Relaxed structures from a DFT study of self-trapped holes (a peroxide at charge +2) in amorphous Ga-Zn oxide (Ga:Zn = 5:1)

They can include metastable forms and reference structures, such as a clean host or a free molecule. Learned potentials proposed many of the starting structures, and made any amorphous part.

A periodic cell (Ga60O102Zn12, charge +2), relaxed in r2SCAN:
174
Lattice="12.7802 0 0 0 12.7802 0 0 0 12.7802" pbc="T T T"
Ga 9.429 10.636 0.051
O 9.972 12.434 0.121
O 0.703 2.744 0.189
Ga 5.039 8.441 0.369
O 0.175 9.953 0.429
Zn 8.218 7.395 0.52
O 2.965 1.434 0.637
O 10.971 4.554 0.561
Ga 0.59 8.148 0.574
O 5.689 12.547 0.595
Ga 1.145 11.431 0.668
Ga 11.777 2.895 0.822
O 6.768 3.949 0.83
O 2.554 4.882 0.871
O 9.445 9.043 0.926
Ga 3.888 12.683 0.878
O 8.461 1.573 1.082
O 4.576 6.924 1.198
Ga 5.767 5.445 1.293
Zn 2.226 3.088 1.535
O 2.153 8.007 1.517
O 12.071 7.323 1.592
O 8.157 11.691 1.9
Ga 9.568 0.254 1.962
O 11.14 1.56 1.986
Ga 7.587 2.872 2.033
O 5.395 9.388 1.959
Ga 3.155 6.143 2.06
O 7.153 6.511 2.085
Ga 10.478 8.187 2.142
Ga 11.464 5.571 2.214
O 1.047 12.376 2.232
Ga 6.616 12.682 2.175
O 9.761 6.47 2.29
O 12.403 3.93 2.487
O 10.873 11.729 2.557
O 3.672 12.057 2.595
O 4.571 4.955 2.694
Ga 12.211 0.193 2.802
O 6.356 1.633 2.797
O 8.771 3.922 2.974
Ga 4.582 10.554 3.093
Zn 6.314 7.991 3.167
Ga 2.04 8.421 3.288
Ga 8.372 5.724 3.378
O 2.113 2.444 3.461
Zn 2.34 0.345 3.592
Zn 7.913 10.609 3.551
O 9.102 1.022 3.67
Zn 10.083 2.687 3.687
O 2.342 6.609 3.666
O 6.118 11.543 3.686
O 7.965 8.764 3.844
O 10.704 8.973 3.808
Ga 0.229 3.029 3.983
O 11.755 6.152 4.097
O 3.39 9.478 4.111
O 0.626 8.972 4.241
Ga 10.756 10.834 4.175
O 12.588 1.245 4.258
Ga 5.143 5.183 4.446
Ga 5.721 1.846 4.522
O 5.131 7.104 4.475
O 4.721 3.319 4.692
O 6.962 5.078 4.715
Ga 12.042 7.854 4.843
O 12.264 11.508 4.87
Ga 2.896 3.248 5.025
O 11.225 3.479 5.041
O 9.181 11.26 4.99
O 4.581 0.499 5.078
O 1.096 4.29 5.118
O 9.013 6.554 5.056
Ga 9.067 8.419 5.306
Ga 8.663 0.449 5.358
Ga 2.009 6.091 5.397
Ga 4.177 8.299 5.432
Zn 1.109 10.506 5.359
O 1.836 12.394 5.422
O 7.25 1.98 5.537
O 5.765 9.931 5.546
Ga 12.114 5.134 5.634
Ga 5.622 11.834 5.713
Ga 12.725 0.243 5.907
O 3.477 5.02 5.89
O 0.397 6.742 6.1
Ga 7.885 5.711 6.217
O 10.817 8.313 6.215
O 2.736 7.626 6.311
O 7.304 12.318 6.339
O 10.037 1.054 6.437
O 2.794 2.151 6.476
Ga 3.192 0.314 6.554
O 5.233 9.139 6.699
O 12.757 1.924 6.793
Ga 11.056 2.751 6.816
O 8.223 9.155 6.851
Ga 7.143 2.957 7.056
O 0.772 9.738 7.138
O 8.478 4.265 7.164
O 4.448 11.885 7.191
Ga 8.055 10.954 7.299
O 11.676 4.559 7.352
O 6.968 6.739 7.481
Ga 1.377 8.039 7.547
O 11.941 12.225 7.476
O 5.655 4.002 7.594
Ga 3.844 4.527 7.678
Ga 1.416 2.175 7.901
Ga 11.016 8.028 8.023
Ga 6.717 8.6 7.965
O 2.016 0.398 8.097
Ga 10.414 0.322 8.22
Ga 12.468 10.695 8.285
O 2.328 3.794 8.406
O 10.438 2.3 8.538
O 6.617 10.527 8.47
O 7.735 2.186 8.598
O 12.69 7.344 8.599
O 9.223 11.65 8.566
Ga 6.199 5.527 8.671
O 4.407 5.894 8.825
O 10.159 6.614 8.803
O 11.031 9.639 8.892
Ga 5.104 11.535 8.928
Ga 11.636 5.457 8.993
Zn 8.918 3.757 9.12
O 2.365 7.993 9.149
O 5.277 0.459 9.632
O 5.686 8.168 9.562
O 3.409 10.989 9.636
Ga 1.997 12.188 9.623
O 0.45 2.494 9.684
O 8.292 8.745 9.676
Ga 6.76 1.481 9.914
Ga 9.486 10.288 9.9
O 0.577 11.032 9.878
O 11.166 0.424 9.992
O 7.415 5.157 9.964
Ga 3.98 7.446 9.967
Ga 11.428 2.356 10.133
Ga 1.543 3.935 10.108
O 0.385 5.333 10.114
Zn 8.692 6.845 10.08
O 10.648 4.28 10.188
Ga 1.186 7.017 10.261
Zn 4.081 1.867 10.679
O 2.514 0.736 10.791
O 5.784 2.747 10.848
Ga 6.804 9.251 10.806
O 2.819 6.322 11.009
O 5.618 10.755 11.011
O 7.913 0.678 11.1
O 2.916 3.453 11.193
Zn 12.549 9.773 11.172
Ga 3.808 10.443 11.336
O 10.781 10.609 11.338
O 8.194 10.601 11.438
O 0.312 7.957 11.543
O 8.538 3.466 11.602
Ga 6.725 4.126 11.622
Ga 11.34 12.488 11.638
O 3.892 8.673 11.696
Zn 6.826 12.045 11.84
Ga 9.894 4.774 11.891
O 9.11 6.402 11.903
O 10.886 2.06 11.964
Ga 3.505 4.989 12.046
Ga 9.018 1.712 12.126
O 5.321 5.29 12.122
Ga 1.517 1.34 12.183
O 0.279 12.673 12.326
O 6.706 8.279 12.382
O 2.921 11.33 12.739

A periodic cell (Ga60O102Zn12, charge +2), relaxed in HSE06:
174
Lattice="12.7802 0 0 0 12.7802 0 0 0 12.7802" pbc="T T T"
Ga 9.461 10.617 0.029
O 9.985 12.409 0.137
O 0.7 2.725 0.197
Ga 5.053 8.439 0.371
O 0.198 9.941 0.42
Zn 8.226 7.404 0.506
O 2.966 1.421 0.636
O 10.977 4.551 0.552
Ga 0.584 8.134 0.568
O 5.684 12.55 0.616
Ga 1.148 11.426 0.663
Ga 11.776 2.895 0.821
O 6.765 3.95 0.832
O 2.566 4.88 0.87
O 9.462 9.044 0.928
Ga 3.886 12.674 0.89
O 8.478 1.585 1.087
O 4.575 6.925 1.189
Ga 5.767 5.448 1.292
Zn 2.233 3.083 1.527
O 2.132 7.978 1.528
O 12.063 7.316 1.585
O 8.145 11.715 1.925
Ga 9.561 0.252 1.969
O 11.141 1.559 1.977
Ga 7.583 2.873 2.029
O 5.387 9.38 1.966
Ga 3.156 6.147 2.053
O 7.155 6.513 2.08
Ga 10.479 8.18 2.149
Ga 11.46 5.569 2.21
O 1.034 12.373 2.22
Ga 6.604 12.686 2.198
O 9.761 6.467 2.295
O 12.383 3.925 2.491
O 10.874 11.74 2.571
O 3.655 12.035 2.597
O 4.574 4.966 2.686
Ga 12.205 0.204 2.787
O 6.364 1.639 2.811
O 8.757 3.925 2.975
Ga 4.578 10.544 3.1
Zn 6.321 7.989 3.173
Ga 2.034 8.404 3.293
Ga 8.368 5.725 3.374
O 2.107 2.447 3.459
Zn 2.321 0.337 3.588
Zn 7.907 10.621 3.567
O 9.107 1.027 3.68
Zn 10.071 2.698 3.69
O 2.359 6.602 3.672
O 6.099 11.544 3.688
O 10.712 8.974 3.804
O 7.966 8.776 3.854
Ga 0.226 3.022 3.977
O 11.742 6.144 4.096
O 3.388 9.457 4.105
O 0.623 8.952 4.246
Ga 10.762 10.832 4.174
O 12.597 1.236 4.25
Ga 5.14 5.183 4.433
Ga 5.719 1.859 4.531
O 5.133 7.098 4.484
O 4.707 3.325 4.677
O 6.952 5.078 4.708
Ga 12.032 7.841 4.844
O 12.26 11.496 4.889
Ga 2.887 3.246 5.024
O 11.23 3.466 5.045
O 9.191 11.262 4.986
O 4.589 0.505 5.082
O 1.09 4.284 5.108
O 8.985 6.559 5.053
Ga 9.054 8.418 5.315
Ga 8.676 0.44 5.361
Ga 1.999 6.082 5.397
Ga 4.161 8.281 5.427
Zn 1.097 10.493 5.361
O 1.835 12.387 5.422
O 5.744 9.944 5.55
O 7.234 1.974 5.562
Ga 12.114 5.123 5.627
Ga 5.625 11.844 5.718
Ga 12.731 0.235 5.902
O 3.46 5.011 5.898
O 0.388 6.727 6.088
Ga 7.86 5.715 6.209
O 10.805 8.298 6.212
O 2.728 7.614 6.315
O 7.314 12.305 6.327
O 10.036 1.049 6.447
Ga 3.189 0.313 6.547
O 2.784 2.142 6.463
O 5.226 9.153 6.661
O 12.762 1.912 6.789
Ga 11.071 2.738 6.818
O 8.202 9.161 6.85
Ga 7.135 2.959 7.069
O 0.779 9.739 7.144
O 8.448 4.282 7.171
O 4.454 11.905 7.194
O 11.672 4.553 7.345
Ga 8.047 10.953 7.312
O 6.949 6.746 7.472
O 11.948 12.227 7.481
O 5.648 4.006 7.601
Ga 1.39 8.049 7.554
Ga 3.843 4.536 7.681
Ga 1.42 2.167 7.894
Ga 6.687 8.607 7.946
Ga 11.037 8.025 8.018
O 2.025 0.399 8.097
Ga 10.421 0.315 8.219
Ga 12.473 10.697 8.285
O 2.348 3.769 8.409
O 10.44 2.294 8.534
O 6.601 10.529 8.463
O 7.725 2.201 8.615
O 12.709 7.348 8.586
O 9.227 11.642 8.565
Ga 6.2 5.529 8.667
O 4.411 5.899 8.826
O 10.187 6.618 8.812
O 11.039 9.638 8.879
Ga 5.104 11.555 8.928
Ga 11.642 5.444 8.987
Zn 8.915 3.766 9.114
O 2.373 7.995 9.152
O 5.283 0.47 9.636
O 5.686 8.181 9.556
O 3.423 11.008 9.649
Ga 2.003 12.194 9.624
O 0.44 2.503 9.666
O 8.3 8.756 9.684
Ga 6.76 1.488 9.93
Ga 9.495 10.283 9.895
O 0.593 11.029 9.868
O 11.162 0.424 9.994
O 7.41 5.168 9.964
Ga 3.986 7.454 9.965
Ga 11.425 2.351 10.127
Ga 1.543 3.925 10.095
O 0.401 5.334 10.088
Zn 8.707 6.854 10.075
O 10.653 4.277 10.186
Ga 1.196 7.016 10.259
Zn 4.075 1.881 10.679
O 2.497 0.753 10.784
Ga 6.809 9.26 10.8
O 5.786 2.751 10.86
O 2.83 6.337 11.01
O 5.633 10.764 11.018
O 7.908 0.693 11.122
O 2.913 3.471 11.188
Zn 12.566 9.774 11.17
Ga 3.827 10.452 11.341
O 10.792 10.609 11.324
O 8.209 10.604 11.441
O 0.318 7.949 11.539
O 8.538 3.486 11.61
Ga 6.722 4.132 11.624
Ga 11.332 12.496 11.642
O 3.914 8.688 11.7
Ga 9.903 4.781 11.885
O 9.127 6.408 11.895
Zn 6.843 12.043 11.869
O 10.879 2.057 11.957
Ga 3.505 5 12.043
Ga 9.012 1.738 12.131
O 5.32 5.285 12.13
Ga 1.515 1.323 12.196
O 0.277 12.662 12.321
O 6.712 8.289 12.376
O 2.922 11.338 12.732

A periodic cell (Ga60O102Zn12, charge +1, net moment 1 μB), relaxed in r2SCAN:
174
Lattice="12.7802 0 0 0 12.7802 0 0 0 12.7802" pbc="T T T"
O 9.967 12.493 0.062
O 0.712 2.691 0.202
Ga 9.28 10.712 0.221
O 0.27 9.88 0.382
O 3.045 1.438 0.537
Ga 0.513 8.036 0.46
Ga 5.043 8.501 0.469
O 5.782 12.647 0.531
O 10.923 4.49 0.583
Zn 8.272 7.336 0.617
Ga 1.213 11.366 0.673
Ga 11.783 2.839 0.837
O 6.853 4.087 0.825
O 2.6 4.836 0.893
O 9.478 9.039 0.936
Ga 3.985 12.7 0.855
O 8.425 1.548 1.112
O 4.54 6.944 1.191
Ga 5.746 5.502 1.323
O 2.021 7.765 1.436
Zn 2.268 3.041 1.506
O 12.014 7.28 1.574
O 8.23 11.628 1.747
Ga 9.64 0.252 1.961
O 11.188 1.465 1.977
Ga 7.606 2.942 2.01
Ga 6.723 0.046 2.108
Ga 3.112 6.157 2.07
O 5.278 9.448 2.061
Ga 11.395 5.521 2.227
O 7.097 6.559 2.183
Ga 10.472 8.182 2.176
O 1.128 12.374 2.197
O 9.694 6.474 2.272
O 12.376 3.885 2.463
O 10.881 11.645 2.521
O 3.897 12.216 2.61
O 6.29 1.807 2.701
Ga 12.27 0.059 2.847
O 4.575 5.047 2.761
O 8.761 3.944 3.029
Zn 6.235 8.061 3.226
Ga 1.754 8.357 3.156
Ga 4.279 10.508 3.168
O 2.143 2.402 3.398
Ga 8.324 5.748 3.422
Zn 7.899 10.666 3.526
Zn 2.453 0.369 3.563
O 9.082 0.983 3.649
O 2.618 9.879 3.63
O 2.321 6.645 3.692
O 6.489 11.974 3.73
Zn 10.024 2.656 3.761
Ga 0.236 2.948 3.913
O 10.535 8.922 3.879
O 7.819 8.857 3.964
O 11.656 6.029 4.103
O 12.561 1.209 4.247
O 0.373 8.826 4.209
Ga 10.778 10.78 4.183
Ga 5.658 1.926 4.435
Ga 5.087 5.297 4.531
O 5.082 7.244 4.611
O 12.344 11.498 4.719
O 4.664 3.408 4.756
O 6.91 5.119 4.786
Ga 11.96 7.682 4.927
O 4.953 10.194 4.908
O 4.513 0.59 5.016
Ga 2.83 3.285 5.003
O 11.21 3.414 5.046
O 9.226 11.247 5.015
O 1.099 4.143 5.064
O 8.98 6.581 5.061
Zn 1.257 10.463 5.068
Ga 8.573 0.374 5.319
Ga 9.047 8.449 5.311
O 1.854 12.464 5.37
O 7.173 1.936 5.496
Ga 2.119 6.391 5.491
Ga 5.593 11.885 5.489
Ga 12.228 5.005 5.614
Ga 4.484 8.581 5.7
Ga 0.013 0.2 5.871
O 3.454 5.18 5.951
O 0.402 6.598 6.081
O 2.771 8.016 6.227
Ga 7.933 5.672 6.252
O 10.812 8.243 6.285
O 7.236 12.229 6.336
Ga 3.199 0.351 6.51
O 9.882 1.066 6.453
O 2.781 2.19 6.469
O 12.721 1.866 6.809
Ga 11.007 2.683 6.799
O 8.178 9.133 6.866
Ga 7.121 2.921 7.01
O 8.514 4.178 7.135
O 0.981 10.08 7.061
O 4.485 11.921 7.104
O 11.654 4.477 7.34
Ga 8.014 10.915 7.311
O 5.174 8.76 7.402
O 11.829 12.206 7.356
O 5.667 4.004 7.596
O 7.158 6.652 7.63
Ga 3.859 4.553 7.683
Ga 1.741 8.548 7.69
Ga 1.408 2.19 7.866
O 2.02 0.406 8.067
Ga 11.247 8.044 8.058
Ga 10.347 0.292 8.19
Ga 6.894 8.467 8.197
Ga 12.49 10.77 8.225
O 2.35 3.797 8.392
O 6.534 10.456 8.449
O 0.25 7.748 8.525
O 7.668 2.136 8.566
O 10.406 2.249 8.557
O 9.159 11.623 8.596
Ga 6.232 5.474 8.736
Ga 5.07 11.56 8.83
O 4.453 5.899 8.855
O 10.405 6.671 8.932
O 11.073 9.691 8.861
Ga 11.585 5.254 9.008
Zn 8.879 3.64 9.129
O 2.617 8.172 9.262
O 0.426 2.551 9.642
O 3.438 11.003 9.63
Ga 2.017 12.198 9.592
O 5.28 0.397 9.696
O 8.346 8.725 9.699
O 5.909 7.941 9.846
O 0.606 11.033 9.832
Ga 6.734 1.469 9.929
O 0.415 5.414 9.929
Ga 9.544 10.289 9.94
O 11.204 0.351 9.959
O 7.471 5.059 9.996
Ga 11.435 2.27 10.132
Ga 1.543 3.978 10.065
Zn 8.806 6.81 10.093
Ga 1.24 7.108 10.121
Ga 4.114 7.421 10.103
O 10.614 4.203 10.219
O 2.48 0.76 10.753
Zn 4.053 1.879 10.775
O 5.772 2.723 10.893
O 2.796 6.322 10.979
Ga 6.881 9.188 10.978
O 7.937 0.647 11.051
Zn 12.559 9.763 11.118
O 5.66 10.662 11.069
O 2.887 3.485 11.176
Ga 3.847 10.423 11.325
O 0.254 7.913 11.434
O 10.805 10.583 11.364
O 8.225 10.574 11.463
O 8.527 3.365 11.637
Ga 6.73 4.117 11.648
Ga 11.369 12.407 11.619
O 3.926 8.667 11.765
Zn 6.814 12.038 11.765
Ga 9.841 4.692 11.92
O 9.078 6.339 11.927
O 10.909 2.032 11.955
Ga 3.484 5.002 12.049
Ga 9.05 1.601 12.146
O 5.301 5.286 12.118
Ga 1.511 1.279 12.199
O 0.309 12.594 12.319
O 6.762 8.326 12.601
O 2.997 11.331 12.747

A periodic cell (Ga60O102Zn12, charge +1, net moment 1 μB), relaxed in HSE06:
174
Lattice="12.7802 0 0 0 12.7802 0 0 0 12.7802" pbc="T T T"
O 9.974 12.487 0.062
O 0.711 2.684 0.192
Ga 9.286 10.72 0.227
O 0.287 9.87 0.367
Ga 0.505 8.028 0.459
Ga 5.048 8.499 0.465
O 3.032 1.42 0.553
O 10.926 4.489 0.579
Zn 8.277 7.349 0.599
O 5.775 12.659 0.559
Ga 1.216 11.359 0.66
Ga 11.787 2.843 0.832
O 6.837 4.085 0.821
O 2.608 4.834 0.884
Ga 3.98 12.692 0.873
O 9.481 9.052 0.95
O 8.463 1.58 1.114
O 4.533 6.944 1.18
Ga 5.742 5.507 1.315
O 2.003 7.754 1.445
Zn 2.263 3.04 1.498
O 12.002 7.275 1.567
O 8.236 11.658 1.752
O 11.224 1.437 1.928
Ga 9.652 0.274 1.962
Ga 7.597 2.946 1.996
Ga 6.719 0.036 2.128
Ga 3.111 6.154 2.058
O 5.267 9.442 2.06
Ga 11.389 5.518 2.224
O 7.094 6.563 2.171
Ga 10.468 8.176 2.18
O 1.121 12.338 2.195
O 9.691 6.473 2.276
O 12.359 3.88 2.466
O 10.888 11.656 2.525
O 3.867 12.19 2.618
O 6.319 1.795 2.723
O 4.576 5.053 2.746
Ga 12.272 0.075 2.809
O 8.718 3.962 3.038
Zn 6.238 8.064 3.224
Ga 1.755 8.334 3.164
Ga 4.291 10.501 3.185
O 2.128 2.4 3.394
Ga 8.309 5.77 3.423
Zn 7.916 10.671 3.525
Zn 2.425 0.362 3.558
O 9.092 0.993 3.66
O 2.314 6.62 3.685
O 2.658 9.814 3.688
O 6.456 11.93 3.717
Zn 9.924 2.705 3.855
Ga 0.217 2.937 3.908
O 10.536 8.922 3.876
O 7.819 8.862 3.97
O 11.637 6.018 4.106
O 12.569 1.19 4.234
O 0.365 8.804 4.198
Ga 10.799 10.776 4.169
Ga 5.669 1.936 4.451
Ga 5.074 5.296 4.514
O 5.058 7.241 4.586
O 4.65 3.408 4.728
O 12.352 11.472 4.745
O 6.89 5.146 4.791
Ga 11.945 7.672 4.921
O 4.954 10.188 4.929
O 4.538 0.591 5.024
Ga 2.821 3.271 4.992
O 9.245 11.253 4.98
O 11.21 3.397 5.061
O 1.089 4.133 5.055
O 8.955 6.596 5.064
Zn 1.253 10.44 5.074
Ga 8.613 0.347 5.326
Ga 9.037 8.462 5.321
O 1.862 12.454 5.373
O 7.176 1.944 5.516
Ga 2.1 6.361 5.478
Ga 5.604 11.883 5.492
Ga 12.22 4.995 5.61
Ga 4.426 8.569 5.648
Ga 0.022 0.185 5.86
O 3.445 5.168 5.947
O 0.389 6.583 6.067
O 2.75 7.981 6.226
Ga 7.907 5.694 6.254
O 10.804 8.236 6.282
O 7.258 12.215 6.318
Ga 3.209 0.345 6.502
O 9.901 1.055 6.463
O 2.784 2.179 6.454
O 12.743 1.851 6.799
Ga 11.043 2.665 6.815
O 8.17 9.158 6.873
Ga 7.12 2.933 7.022
O 8.488 4.207 7.141
O 0.982 10.059 7.068
O 4.501 11.929 7.104
O 11.66 4.468 7.339
O 5.151 8.714 7.361
Ga 7.99 10.929 7.361
O 11.854 12.208 7.368
O 5.664 4.016 7.599
O 7.144 6.677 7.633
Ga 3.862 4.568 7.681
Ga 1.731 8.524 7.686
Ga 1.426 2.178 7.857
O 2.05 0.408 8.071
Ga 11.25 8.043 8.052
Ga 10.37 0.282 8.197
Ga 6.891 8.495 8.206
Ga 12.502 10.765 8.226
O 2.373 3.778 8.389
O 0.247 7.725 8.517
O 6.532 10.462 8.472
O 7.666 2.159 8.58
O 10.417 2.239 8.556
O 9.179 11.623 8.607
Ga 6.233 5.486 8.731
O 4.457 5.914 8.848
Ga 5.081 11.576 8.83
O 10.416 6.669 8.924
O 11.086 9.686 8.858
Ga 11.594 5.254 9.003
Zn 8.881 3.658 9.124
O 2.608 8.166 9.257
O 0.425 2.555 9.62
O 3.46 11.018 9.643
Ga 2.03 12.2 9.593
O 5.291 0.412 9.687
O 8.349 8.736 9.709
O 5.894 7.981 9.835
O 0.626 11.029 9.824
Ga 6.739 1.48 9.938
O 0.428 5.405 9.916
Ga 9.553 10.288 9.946
O 11.216 0.353 9.965
Ga 1.547 3.967 10.048
O 7.461 5.076 9.997
Ga 11.442 2.268 10.126
Zn 8.821 6.822 10.092
Ga 1.242 7.1 10.123
Ga 4.11 7.436 10.102
O 10.616 4.208 10.208
Zn 4.05 1.891 10.75
O 2.473 0.767 10.753
O 5.774 2.731 10.892
O 2.805 6.33 10.976
Ga 6.879 9.211 10.978
O 7.93 0.667 11.071
Zn 12.567 9.759 11.114
O 5.669 10.678 11.112
O 2.889 3.497 11.165
Ga 3.861 10.433 11.333
O 0.259 7.903 11.433
O 10.814 10.585 11.356
O 8.236 10.581 11.474
O 8.526 3.387 11.638
Ga 6.726 4.125 11.642
Ga 11.369 12.406 11.622
O 3.934 8.679 11.764
Zn 6.826 12.05 11.796
O 10.903 2.046 11.94
Ga 9.851 4.697 11.913
O 9.1 6.346 11.922
Ga 3.484 5.007 12.041
Ga 9.053 1.627 12.145
O 5.298 5.285 12.12
Ga 1.513 1.268 12.207
O 0.31 12.589 12.318
O 6.76 8.328 12.588
O 2.998 11.336 12.745
